Relaxed crystal structures

NaPd3H2 (Cmmm), relaxed in r2SCAN+rVV10:
{"group": "Cmmm", "cell": {"a": 5.629, "b": 8.541, "c": 2.804}, "sites": [["Na", "2a", 0, 0, 0], ["Pd", "2b", 0.5, 0, 0], ["Pd", "4f", 0.25, 0.25, 0.5], ["H", "4i", 0, 0.2839, 0]]}

PdSn3 (Cmce), relaxed in r2SCAN+rVV10:
{"group": "Cmce", "cell": {"a": 17.235, "b": 6.467, "c": 6.482}, "sites": [["Pd", "8d", 0.0854, 0, 0], ["Sn", "8f", 0, 0.1607, 0.339], ["Sn", "16g", 0.1684, 0.3305, 0.1702]]}

LiPd (Pm-3m), relaxed in r2SCAN+rVV10:
{"group": "Pm-3m", "cell": {"a": 2.944}, "sites": [["Li", "1a", 0, 0, 0], ["Pd", "1b", 0.5, 0.5, 0.5]]}

Cs2PdPt (Amm2), relaxed in r2SCAN+rVV10:
{"group": "Amm2", "cell": {"a": 4.724, "b": 5.297, "c": 11.112}, "sites": [["Pt", "2a", 0, 0, 0.45], ["Cs", "2a", 0, 0, 0.1388], ["Pd", "2b", 0.5, 0, 0.5256], ["Cs", "2b", 0.5, 0, 0.8355]]}

PdPb3 (Cmce), relaxed in r2SCAN+rVV10:
{"group": "Cmce", "cell": {"a": 18.042, "b": 6.698, "c": 6.767}, "sites": [["Pd", "8d", 0.0831, 0, 0], ["Pb", "8f", 0, 0.1625, 0.3344], ["Pb", "16g", 0.1668, 0.3247, 0.1698]]}

CsPd2Pb3 (P-6m2), relaxed in r2SCAN+rVV10:
{"group": "P-6m2", "cell": {"a": 3.942, "c": 12.638}, "sites": [["Cs", "1a", 0, 0, 0], ["Pd", "2g", 0, 0, 0.3721], ["Pb", "1d", "1/3", "2/3", 0.5], ["Pb", "2i", "2/3", "1/3", 0.2457]]}

CsPd3Pb5 (P6/mmm), no spin, relaxed in r2SCAN+rVV10:
{"group": "P6/mmm", "cell": {"a": 5.706, "c": 8.942}, "sites": [["Cs", "1a", 0, 0, 0], ["Pd", "3g", 0.5, 0, 0.5], ["Pb", "1b", 0, 0, 0.5], ["Pb", "4h", "1/3", "2/3", 0.2376]]}

Cs2Pd6Tl3Pb7 (Pm), relaxed in r2SCAN+rVV10:
{"group": "Pm", "cell": {"a": 10.042, "b": 5.75, "c": 8.274, "beta": 89.84}, "sites": [["Cs", "1a", 0.25, 0, 0.485], ["Cs", "1b", 0.747, 0.5, 0.531], ["Pd", "1a", 0.7483, 0, 0.987], ["Pd", "1b", 0.2497, 0.5, 0.0403], ["Pd", "2c", 0.0009, 0.2504, -0.0021], ["Pd", "2c", 0.499, 0.2493, 0.0075], ["Tl", "1a", 0.2492, 0, 0.0022], ["Tl", "1b", 0.7498, 0.5, -0.0005], ["Tl", "1a", 0.5728, 0, 0.7216], ["Pb", "1a", 0.9229, 0, 0.7231], ["Pb", "1b", 0.065, 0.5, 0.2864], ["Pb", "1b", 0.4297, 0.5, 0.2889], ["Pb", "1a", 0.5922, 0, 0.2826], ["Pb", "1a", 0.9092, 0, 0.2734], ["Pb", "1b", 0.0936, 0.5, 0.728], ["Pb", "1b", 0.4055, 0.5, 0.7414]]}

PdTlPbBi (Cmc21), relaxed in r2SCAN+rVV10:
{"group": "Cmc2_1", "cell": {"a": 18.129, "b": 6.682, "c": 6.705}, "sites": [["Pd", "8b", 0.0841, 0.7535, 0], ["Tl", "4a", 0, 0.9108, 0.3417], ["Tl", "4a", 0, 0.5788, 0.6752], ["Bi", "8b", 0.1668, 0.075, 0.1758], ["Pb", "8b", 0.1668, 0.4184, 0.8335]]}

PdTlPbBi (Cmc21), no spin, relaxed in r2SCAN+rVV10:
{"group": "Cmc2_1", "cell": {"a": 18.336, "b": 6.681, "c": 6.765}, "sites": [["Pd", "8b", 0.0814, 0.7455, 0], ["Bi", "4a", 0, 0.9165, 0.3306], ["Bi", "4a", 0, 0.5918, 0.6631], ["Tl", "8b", 0.1679, 0.0718, 0.1547], ["Pb", "8b", 0.1673, 0.4379, 0.8126]]}

Pd2TlPb4Bi (Cc), relaxed in r2SCAN+rVV10:
{"group": "Cc", "cell": {"a": 18.162, "b": 6.703, "c": 6.756, "beta": 90.74}, "sites": [["Pd", "4a", 0.082, 0.7472, 0], ["Pd", "4a", 0.9176, 0.7531, 0.0014], ["Bi", "4a", 0.0026, 0.9136, 0.334], ["Pb", "4a", -0.001, 0.5878, 0.6641], ["Tl", "4a", 0.1688, 0.0739, 0.1622], ["Pb", "4a", 0.1664, 0.4329, 0.8252], ["Pb", "4a", 0.8329, 0.0745, 0.1709], ["Pb", "4a", 0.8344, 0.4267, 0.8259]]}
